Relaxed structures from a DFT study of the As vacancy at the Ga core of the 30° Shockley partial in GaAs (F-43m)

They can include metastable forms and reference structures, such as a clean host or a free molecule. Learned potentials proposed many of the starting structures, and made any amorphous part.

The defect in the perfect supercell (As287Ga288, charge -1), relaxed in r2SCAN:
575
Lattice="20.8284 -19.6372 0 20.8284 19.6372 0 0 0 16.0337" pbc="T T T"
As 20.828 -17.182 0.003
Ga 23.139 -16.366 0.004
As 16.201 -13.902 0.003
As 23.139 -13.911 0.002
Ga 18.513 -13.086 0.003
Ga 25.452 -13.094 0.003
As 11.569 -10.635 0.001
As 18.513 -10.631 0.002
As 25.451 -10.641 0.002
Ga 13.883 -9.816 0.002
Ga 20.828 -9.815 0.001
Ga 27.766 -9.821 0.003
As 13.884 -7.361 0.002
As 20.828 -7.36 -0.001
As 27.758 -7.372 0.007
Ga 9.252 -6.547 0.003
Ga 16.199 -6.543 0.001
As 9.254 -4.092 0.003
As 16.203 -4.088 0
As 37.033 -4.076 0.002
Ga 4.619 -3.277 0.004
Ga 11.569 -3.273 0.002
As 4.625 -0.822 0.004
As 11.572 -0.818 0.002
As 18.518 -0.815 -0.001
As 39.345 -0.815 0.005
Ga 6.939 -0.004 0.003
Ga 13.887 0.002 0.001
As 6.94 2.45 0.002
As 13.886 2.456 0.002
As 20.831 2.457 0
As 34.716 2.47 0.008
Ga 9.254 3.27 0.003
Ga 16.2 3.28 0.001
Ga 37.027 3.279 0.004
As 9.254 5.722 0.002
As 16.195 5.734 0.004
As 23.143 5.727 0.002
Ga 11.568 6.546 0.006
Ga 25.459 6.542 -0.001
Ga 32.4 6.546 0
Ga 18.51 6.554 0.006
As 11.567 8.992 0.004
As 18.504 9.008 0.011
As 25.454 8.997 0.004
Ga 13.882 9.82 0.012
Ga 20.819 9.822 0.009
Ga 27.769 9.814 0.002
As 13.872 12.257 0.004
As 20.815 12.276 0.011
As 27.767 12.27 0.004
Ga 16.171 13.109 0.023
Ga 23.13 13.09 0.008
As 23.132 15.545 0.006
Ga 18.507 16.363 0.012
Ga 20.823 19.636 0.007
As 33.617 -4.136 1.822
Ga 29.044 -3.315 1.86
Ga 31.321 -0.092 1.86
Ga 19.667 -16.366 2.006
As 19.669 -13.909 2.006
As 26.613 -13.912 2.006
Ga 15.041 -13.089 2.005
Ga 21.982 -13.091 2.006
As 15.041 -10.633 2.006
As 21.983 -10.636 2.005
As 28.931 -10.64 2.004
Ga 10.411 -9.819 2.006
Ga 17.355 -9.815 2.006
Ga 24.297 -9.818 2.004
Ga 31.243 -9.804 2.001
As 10.41 -7.364 2.008
As 17.356 -7.36 2.005
As 24.296 -7.364 2.004
As 31.257 -7.359 1.972
Ga 33.6 -6.568 2.026
Ga 12.725 -6.545 2.006
Ga 19.671 -6.542 2.004
Ga 26.61 -6.544 1.997
As 5.78 -4.094 2.01
As 12.727 -4.09 2.007
As 19.677 -4.087 2.002
As 26.68 -4.093 1.963
Ga 8.094 -3.275 2.008
Ga 15.043 -3.271 2.005
Ga 21.996 -3.272 1.997
Ga 35.904 -3.309 2.025
As 28.976 -0.85 1.961
As 1.157 -0.82 2.01
As 8.098 -0.821 2.007
As 15.045 -0.816 2.005
As 21.994 -0.817 1.999
As 35.868 -0.835 1.973
Ga 3.469 -0.003 2.009
Ga 10.413 -0.002 2.006
Ga 17.36 0.004 2.004
Ga 24.313 -0.005 1.99
Ga 38.169 -0.008 2.002
As 31.266 2.395 1.965
As 3.471 2.453 2.007
As 10.414 2.452 2.007
As 17.357 2.459 2.006
As 24.306 2.452 1.999
As 38.186 2.452 2.005
Ga 5.784 3.271 2.006
Ga 12.728 3.272 2.008
Ga 19.673 3.277 2.005
Ga 26.624 3.264 1.991
Ga 33.553 3.277 1.998
As 12.728 5.724 2.009
As 19.668 5.732 2.01
As 26.616 5.721 2.002
As 33.555 5.732 2.006
Ga 8.099 6.546 2.005
Ga 15.043 6.546 2.015
Ga 21.984 6.547 2.007
Ga 28.932 6.538 2
As 15.039 8.995 2.02
As 21.979 9.002 2.013
As 28.926 8.995 2.006
Ga 17.348 9.826 2.019
Ga 24.294 9.817 2.01
As 17.345 12.279 2.02
As 24.291 12.272 2.013
Ga 19.659 13.095 2.02
Ga 26.607 13.088 2.009
As 19.672 15.549 2.02
Ga 21.982 16.361 2.017
Ga 32.424 -3.291 3.841
As 30.108 -4.104 3.941
As 32.418 -0.836 3.941
As 20.827 -17.183 4.01
Ga 23.14 -16.366 4.011
As 16.199 -13.91 4.008
As 23.141 -13.91 4.01
Ga 18.512 -13.091 4.009
Ga 25.456 -13.092 4.009
As 11.568 -10.636 4.01
As 18.512 -10.635 4.009
As 25.457 -10.638 4.007
Ga 13.882 -9.817 4.01
Ga 20.826 -9.817 4.008
Ga 27.773 -9.817 4.004
As 13.883 -7.362 4.01
As 20.828 -7.361 4.008
As 27.781 -7.365 3.997
Ga 30.107 -6.557 3.974
Ga 9.25 -6.547 4.012
Ga 16.198 -6.543 4.009
Ga 23.143 -6.544 4.004
As 9.251 -4.092 4.014
As 16.203 -4.088 4.009
As 23.17 -4.089 3.992
As 37.045 -4.095 4.044
Ga 4.624 -3.277 4.017
Ga 11.567 -3.273 4.011
Ga 18.519 -3.268 4.007
Ga 25.499 -3.28 3.965
As 4.627 -0.821 4.013
As 11.571 -0.819 4.011
As 18.518 -0.812 4.009
As 25.481 -0.825 3.986
As 39.341 -0.818 4.008
Ga 6.94 -0.002 4.012
Ga 13.886 0.001 4.01
Ga 20.835 0.003 4.004
Ga 27.807 -0.025 3.96
Ga 34.73 -0.017 3.975
As 27.786 2.435 3.988
As 34.717 2.445 3.998
As 6.942 2.452 4.011
As 13.887 2.454 4.012
As 20.83 2.459 4.01
Ga 30.106 3.237 3.967
Ga 9.256 3.272 4.011
Ga 16.201 3.275 4.015
Ga 23.148 3.272 4.003
Ga 37.026 3.27 4.005
As 9.256 5.725 4.01
As 16.199 5.728 4.021
As 23.141 5.728 4.012
As 30.093 5.703 3.994
Ga 11.57 6.548 4.011
Ga 25.457 6.541 4.007
Ga 32.398 6.546 4.006
Ga 18.511 6.551 4.018
As 11.57 8.999 4.007
As 18.507 9.005 4.024
As 25.451 8.998 4.014
Ga 13.888 9.809 4.028
Ga 20.821 9.821 4.02
Ga 27.767 9.813 4.011
As 13.894 12.255 4.045
As 20.819 12.275 4.025
As 27.764 12.27 4.015
Ga 16.201 13.089 4.035
Ga 23.134 13.09 4.02
As 23.139 15.544 4.023
Ga 18.521 16.363 4.029
Ga 20.823 19.635 4.012
As 33.561 -4.096 5.915
Ga 19.669 -16.365 6.014
As 19.67 -13.909 6.013
As 26.613 -13.911 6.013
Ga 15.041 -13.092 6.011
Ga 21.984 -13.092 6.013
As 15.041 -10.636 6.013
As 21.985 -10.636 6.012
As 28.928 -10.638 6.01
Ga 17.355 -9.817 6.013
Ga 24.3 -9.819 6.01
As 10.41 -7.364 6.015
As 17.356 -7.361 6.013
As 24.304 -7.364 6.006
As 31.243 -7.368 6
Ga 26.623 -6.551 5.997
Ga 12.725 -6.545 6.014
Ga 19.671 -6.543 6.011
Ga 33.558 -6.549 6.03
As 5.776 -4.094 6.025
As 12.729 -4.09 6.015
As 19.684 -4.088 6.007
As 26.634 -4.096 5.985
Ga 8.092 -3.275 6.02
Ga 15.044 -3.271 6.013
Ga 22.005 -3.272 5.997
Ga 28.954 -3.284 5.952
Ga 35.873 -3.274 6.03
As 1.154 -0.82 6.018
As 8.098 -0.821 6.016
As 15.046 -0.816 6.014
As 21.999 -0.818 6.004
As 28.945 -0.83 5.982
As 35.873 -0.819 6.001
Ga 3.467 -0.003 6.017
Ga 10.413 -0.001 6.015
Ga 17.36 0.006 6.015
Ga 24.319 -0.007 5.993
Ga 31.262 -0.021 5.952
Ga 38.186 -0.003 6.013
As 24.309 2.449 6.004
As 31.253 2.438 5.986
As 3.47 2.453 6.015
As 10.414 2.453 6.015
As 17.357 2.462 6.022
As 38.185 2.454 6.011
Ga 5.784 3.272 6.015
Ga 12.728 3.274 6.016
Ga 19.673 3.279 6.016
Ga 26.628 3.258 5.994
Ga 33.564 3.266 5.999
As 12.727 5.727 6.017
As 19.666 5.735 6.025
As 26.618 5.716 6.007
As 33.557 5.724 6.008
Ga 8.099 6.545 6.013
Ga 15.042 6.548 6.028
Ga 21.983 6.549 6.019
Ga 28.935 6.529 6
As 15.04 8.999 6.038
As 21.976 9.004 6.028
As 28.928 8.988 6.011
Ga 10.416 9.816 6.012
Ga 17.352 9.823 6.034
Ga 24.292 9.817 6.021
Ga 31.239 9.818 6.013
As 17.35 12.276 6.045
As 24.288 12.272 6.028
Ga 19.663 13.092 6.035
Ga 26.604 13.088 6.021
As 19.669 15.547 6.038
Ga 21.98 16.362 6.03
Ga 32.398 -3.273 7.921
As 20.826 -17.183 8.019
Ga 23.14 -16.366 8.019
As 16.199 -13.908 8.016
As 23.141 -13.911 8.018
Ga 18.513 -13.091 8.017
Ga 25.455 -13.093 8.018
As 11.569 -10.638 8.016
As 18.513 -10.635 8.017
As 25.455 -10.638 8.015
Ga 13.883 -9.818 8.017
Ga 20.827 -9.817 8.016
Ga 27.771 -9.823 8.014
As 13.884 -7.362 8.018
As 20.829 -7.362 8.014
As 27.77 -7.368 8.009
Ga 30.087 -6.558 8.001
Ga 9.252 -6.547 8.02
Ga 16.199 -6.543 8.017
Ga 23.146 -6.547 8.009
As 9.255 -4.092 8.021
As 16.206 -4.088 8.016
As 23.156 -4.092 8.006
As 30.09 -4.101 7.977
Ga 4.611 -3.277 8.031
Ga 11.57 -3.272 8.019
Ga 18.524 -3.271 8.012
Ga 25.475 -3.277 7.991
As 4.625 -0.822 8.022
As 11.572 -0.818 8.019
As 18.522 -0.816 8.015
As 25.471 -0.823 8.003
As 32.41 -0.82 7.978
As 39.34 -0.818 8.022
Ga 6.939 -0.003 8.02
Ga 13.887 0.003 8.018
Ga 20.84 0 8.011
Ga 27.789 -0.012 7.99
Ga 34.725 0.001 8.002
As 27.78 2.444 8.004
As 6.941 2.452 8.019
As 13.887 2.457 8.02
As 20.834 2.455 8.016
As 34.716 2.457 8.01
Ga 9.256 3.273 8.019
Ga 16.198 3.287 8.028
Ga 23.152 3.269 8.011
Ga 30.096 3.258 7.993
Ga 37.03 3.273 8.015
As 9.255 5.726 8.019
As 16.191 5.746 8.042
As 23.145 5.724 8.018
As 30.09 5.716 8.008
Ga 11.57 6.548 8.02
Ga 25.461 6.538 8.014
Ga 32.401 6.543 8.011
Ga 18.507 6.56 8.033
As 11.569 9 8.021
As 18.497 9.015 8.048
As 25.455 8.994 8.021
Ga 13.881 9.83 8.04
Ga 20.815 9.826 8.036
Ga 27.77 9.809 8.016
As 20.806 12.281 8.049
As 27.768 12.266 8.021
Ga 23.124 13.091 8.035
As 23.12 15.546 8.044
Ga 18.5 16.362 8.041
Ga 20.824 19.635 8.021
As 37.011 -4.085 8.055
As 13.873 12.285 8.055
Ga 16.19 13.097 8.052
Ga 19.67 -16.363 10.024
As 19.669 -13.908 10.022
As 26.611 -13.913 10.022
Ga 15.043 -13.089 10.021
Ga 21.983 -13.091 10.022
As 15.041 -10.633 10.021
As 21.983 -10.636 10.021
As 28.922 -10.641 10.022
Ga 10.412 -9.821 10.021
Ga 17.356 -9.815 10.021
Ga 24.298 -9.821 10.02
As 10.412 -7.365 10.023
As 17.357 -7.36 10.02
As 24.297 -7.365 10.016
As 31.233 -7.373 10.013
Ga 26.614 -6.557 10.015
Ga 12.726 -6.545 10.022
Ga 19.673 -6.543 10.019
As 5.782 -4.096 10.028
As 12.73 -4.09 10.022
As 19.68 -4.088 10.018
As 26.617 -4.1 10.007
As 33.579 -4.108 9.952
Ga 8.096 -3.275 10.025
Ga 15.046 -3.271 10.02
Ga 21.999 -3.273 10.014
Ga 28.93 -3.28 9.98
As 1.15 -0.821 10.027
As 8.099 -0.82 10.024
As 15.046 -0.817 10.021
As 21.996 -0.818 10.016
As 28.938 -0.825 10.007
As 35.874 -0.808 10.014
Ga 3.465 -0.005 10.025
Ga 10.414 0.001 10.023
Ga 17.362 0.003 10.02
Ga 24.314 -0.005 10.012
Ga 31.25 0.002 9.981
Ga 38.188 0.005 10.027
As 3.468 2.45 10.024
As 10.415 2.455 10.023
As 17.36 2.458 10.024
As 24.308 2.45 10.016
As 31.251 2.455 10.008
As 38.184 2.46 10.023
Ga 5.782 3.269 10.023
Ga 12.73 3.277 10.024
Ga 19.675 3.276 10.022
Ga 26.625 3.263 10.013
Ga 33.566 3.277 10.016
As 12.727 5.731 10.026
As 19.67 5.731 10.029
As 26.618 5.719 10.018
As 33.557 5.731 10.017
Ga 8.097 6.543 10.024
Ga 21.986 6.545 10.024
Ga 28.933 6.534 10.017
Ga 15.029 6.586 10.047
As 21.981 9 10.032
As 28.929 8.992 10.021
Ga 10.409 9.811 10.026
Ga 24.296 9.815 10.026
As 24.293 12.27 10.031
Ga 26.608 13.086 10.026
Ga 21.94 16.361 10.049
Ga 33.551 -6.573 10.088
Ga 35.894 -3.26 10.088
As 15.008 9.052 10.077
Ga 17.329 9.849 10.053
As 17.306 12.307 10.086
Ga 19.631 13.104 10.054
As 19.608 15.558 10.078
Ga 32.2 -3.131 11.66
As 20.824 -17.184 12.029
Ga 23.137 -16.368 12.027
As 16.2 -13.902 12.026
As 23.139 -13.912 12.026
Ga 18.514 -13.087 12.027
Ga 25.452 -13.096 12.026
As 11.57 -10.636 12.025
As 18.513 -10.632 12.026
As 25.451 -10.641 12.025
Ga 13.884 -9.817 12.026
Ga 20.828 -9.816 12.025
Ga 27.765 -9.826 12.028
As 13.885 -7.362 12.026
As 20.828 -7.361 12.023
As 27.759 -7.37 12.022
Ga 30.089 -6.601 12.033
Ga 9.253 -6.547 12.028
Ga 16.2 -6.543 12.025
Ga 23.145 -6.545 12.023
As 9.255 -4.092 12.028
As 16.204 -4.089 12.025
As 23.156 -4.091 12.019
As 30.046 -4.128 12.031
Ga 4.619 -3.277 12.03
Ga 11.57 -3.272 12.027
Ga 18.52 -3.271 12.023
Ga 25.477 -3.277 12.024
As 4.625 -0.822 12.029
As 11.572 -0.818 12.027
As 18.52 -0.816 12.024
As 25.471 -0.822 12.017
As 32.419 -0.767 12.033
As 39.334 -0.814 12.035
Ga 6.939 -0.003 12.028
Ga 13.887 0.002 12.026
Ga 20.836 0 12.021
Ga 27.792 -0.013 12.028
Ga 34.766 0.015 12.034
As 27.78 2.444 12.018
As 6.941 2.452 12.027
As 13.886 2.456 12.027
As 20.833 2.455 12.025
As 34.714 2.468 12.024
Ga 9.256 3.273 12.027
Ga 16.2 3.28 12.027
Ga 23.15 3.27 12.022
Ga 30.096 3.257 12.026
Ga 37.031 3.28 12.029
As 9.255 5.726 12.029
As 16.197 5.735 12.032
As 23.144 5.725 12.027
As 30.09 5.716 12.022
Ga 25.46 6.54 12.024
Ga 32.401 6.545 12.025
Ga 11.571 6.551 12.029
Ga 18.511 6.556 12.033
As 11.562 9.002 12.034
As 18.503 9.01 12.041
As 25.455 8.996 12.029
Ga 20.819 9.823 12.035
Ga 27.77 9.812 12.026
As 20.813 12.276 12.042
As 27.768 12.268 12.029
Ga 23.129 13.088 12.035
As 23.132 15.543 12.034
Ga 20.82 19.632 12.03
Ga 13.841 9.927 12.089
Ga 16.107 13.155 12.086
Ga 18.394 16.367 12.09
As 36.858 -4.028 12.203
As 13.768 12.408 12.202
Ga 19.677 -16.348 14.033
As 19.675 -13.896 14.032
As 26.602 -13.923 14.031
Ga 15.042 -13.088 14.032
Ga 21.988 -13.085 14.031
As 28.905 -10.662 14.034
As 15.041 -10.633 14.031
As 21.986 -10.632 14.03
Ga 10.412 -9.819 14.031
Ga 17.356 -9.815 14.031
Ga 24.3 -9.817 14.031
As 10.412 -7.364 14.032
As 17.357 -7.36 14.03
As 24.299 -7.363 14.027
As 31.185 -7.423 14.048
Ga 12.726 -6.545 14.031
Ga 19.672 -6.543 14.029
Ga 26.615 -6.548 14.036
As 5.78 -4.095 14.034
As 12.729 -4.09 14.031
As 19.678 -4.088 14.027
As 26.641 -4.095 14.021
Ga 8.095 -3.275 14.032
Ga 15.045 -3.271 14.029
Ga 21.996 -3.273 14.024
As 1.151 -0.821 14.035
As 8.098 -0.821 14.032
As 15.045 -0.816 14.03
As 21.994 -0.818 14.025
As 28.955 -0.836 14.018
As 35.903 -0.747 14.049
Ga 3.464 -0.007 14.033
Ga 10.413 0 14.031
Ga 17.36 0.004 14.028
Ga 24.312 -0.005 14.024
Ga 38.202 0.031 14.036
As 3.465 2.447 14.032
As 31.255 2.433 14.023
As 10.413 2.453 14.031
As 17.358 2.459 14.031
As 24.307 2.451 14.025
As 38.198 2.482 14.035
Ga 5.777 3.263 14.031
Ga 12.728 3.276 14.032
Ga 19.674 3.277 14.03
Ga 26.624 3.265 14.025
Ga 33.56 3.275 14.038
As 12.726 5.728 14.034
As 19.669 5.731 14.035
As 26.617 5.721 14.028
As 33.557 5.731 14.028
Ga 8.085 6.53 14.032
Ga 21.985 6.547 14.032
Ga 28.932 6.538 14.027
Ga 15.037 6.559 14.032
As 15.032 9.012 14.039
As 21.98 9.002 14.038
As 28.928 8.995 14.03
Ga 10.389 9.788 14.035
Ga 17.343 9.839 14.043
Ga 24.295 9.816 14.034
As 17.329 12.29 14.047
As 24.292 12.271 14.037
Ga 19.644 13.094 14.044
Ga 26.607 13.087 14.034
As 19.653 15.548 14.04
Ga 21.967 16.361 14.034
Ga 28.974 -3.298 14.108
Ga 31.283 -0.033 14.111
Ga 33.341 -6.253 14.255
Ga 35.513 -3.17 14.255
Ga 33.208 -3.856 15.32
As 30.364 -4.081 15.942
As 32.481 -1.085 15.945
Ga 23.144 -6.545 16.032
Ga 30.051 -6.5 16.011
As 23.154 -4.09 16.027
Ga 18.519 -3.27 16.032
Ga 25.476 -3.283 16.022
As 25.472 -0.825 16.022
Ga 20.835 0.001 16.03
Ga 27.795 -0.016 16.018
Ga 34.657 0.017 16.013
As 27.783 2.444 16.023
Ga 23.148 3.271 16.03
Ga 30.102 3.26 16.024
As 30.089 5.719 16.029
